Relaxed crystal structures

SrPt(PO4)2 (C2/m), relaxed in r2SCAN+rVV10:
{"group": "C2/m", "cell": {"a": 7.814, "b": 5.184, "c": 7.42, "beta": 94.44}, "sites": [["Sr", "2a", 0, 0, 0], ["Pt", "2c", 0, 0, 0.5], ["P", "4i", 0.3741, 0, 0.7102], ["O", "4i", 0.2525, 0, 0.5391], ["O", "4i", 0.3068, 0, 0.8949], ["O", "8j", 0.0084, 0.2553, 0.2983]]}

SbO(PO4) (C2/c), relaxed in PBEsol:
{"group": "C2/c", "cell": {"a": 6.791, "b": 8.153, "c": 7.064, "beta": 116.02}, "sites": [["Sb", "4a", 0, 0, 0], ["P", "4e", 0, 0.3294, 0.25], ["O", "4e", 0, 0.9063, 0.25], ["O", "8f", 0.0966, 0.2215, 0.1307], ["O", "8f", 0.1828, 0.4396, 0.4071]]}

Nb3W(PO4)6 (R3), relaxed in r2SCAN+rVV10:
{"group": "R3", "cell": {"a": 8.704, "c": 22.072}, "sites": [["Nb", "3a", 0, 0, 0], ["Nb", "3a", 0, 0, 0.2181], ["Nb", "3a", 0, 0, 0.4991], ["W", "3a", 0, 0, 0.7169], ["P", "9b", 0, 0.7165, 0.1084], ["P", "9b", 0.0524, 0.3835, 0.2764], ["O", "9b", 0.0119, 0.1916, 0.2677], ["O", "9b", 0.0167, 0.1927, 0.5524], ["O", "9b", 0.0393, 0.8383, 0.0534], ["O", "9b", 0.0479, 0.8383, 0.7691], ["O", "9b", 0.1697, 0.4572, 0.3315], ["O", "9b", 0.1554, 0.6771, 0.8321], ["O", "9b", 0.1706, 0.459, 0.6176], ["O", "9b", 0.1579, 0.6851, 0.1153]]}

ScNb3(PO4)6 (R3), relaxed in r2SCAN+rVV10:
{"group": "R3", "cell": {"a": 8.686, "c": 22.107}, "sites": [["Nb", "3a", 0, 0, 0], ["Nb", "3a", 0, 0, 0.219], ["Nb", "3a", 0, 0, 0.4988], ["Sc", "3a", 0, 0, 0.7199], ["P", "9b", 0.0055, 0.7228, 0.1086], ["P", "9b", 0.0529, 0.3846, 0.2768], ["O", "9b", -0.0026, 0.1875, 0.2663], ["O", "9b", 0.0169, 0.1933, 0.5519], ["O", "9b", 0.0513, 0.8482, 0.0538], ["O", "9b", 0.0594, 0.8364, 0.7697], ["O", "9b", 0.1724, 0.4532, 0.3304], ["O", "9b", 0.1475, 0.6563, 0.8327], ["O", "9b", 0.1772, 0.4568, 0.6188], ["O", "9b", 0.1601, 0.6837, 0.115]]}

Ba2Ag(PO4)2 (C2/m), relaxed in r2SCAN+rVV10:
{"group": "C2/m", "cell": {"a": 12.229, "b": 5.279, "c": 6.833, "beta": 104.66}, "sites": [["Ag", "2a", 0, 0, 0], ["Ba", "4i", 0.3283, 0, 0.2882], ["P", "4i", 0.3582, 0, 0.7941], ["O", "4i", 0.2407, 0, 0.6444], ["O", "4i", 0.4514, 0, 0.6837], ["O", "8j", 0.1355, 0.2641, 0.0655]]}

Cs2BaP2O6 (R-3m), relaxed in r2SCAN+rVV10:
{"group": "R-3m", "cell": {"a": 6.306, "c": 18.085}, "sites": [["Cs", "6c", 0, 0, 0.2298], ["Ba", "3a", 0, 0, 0], ["P", "6c", 0, 0, 0.4397], ["O", "18h", 0.1347, 0.8653, 0.5846]]}

NaScP2O7 (P21/c), relaxed in r2SCAN+rVV10:
{"group": "P2_1/c", "cell": {"a": 8.799, "b": 5.265, "c": 13.305, "beta": 115.51}, "sites": [["Na", "4e", 0.046, 0.2281, 0.1904], ["Sc", "4e", 0.2385, 0.2372, 0.9708], ["P", "4e", 0.1814, 0.7202, 0.1156], ["P", "4e", 0.332, 0.746, 0.351], ["O", "4e", 0.0256, 0.7223, 0.6344], ["O", "4e", 0.1875, 0.0598, 0.5889], ["O", "4e", 0.2009, 0.6057, 0.5322], ["O", "4e", 0.2242, 0.5387, 0.8626], ["O", "4e", 0.2455, 0.0089, 0.843], ["O", "4e", 0.3384, 0.7168, 0.7327], ["O", "4e", 0.4884, 0.2438, 0.563]]}

Nb2(PO4)3 (R-3c), relaxed in r2SCAN+rVV10:
{"group": "R-3c", "cell": {"a": 8.794, "c": 21.606}, "sites": [["Nb", "12c", 0, 0, 0.1393], ["P", "18e", 0.2848, 0, 0.25], ["O", "36f", 0.1766, 0.9816, 0.1922], ["O", "36f", 0.1993, 0.1706, 0.0878]]}
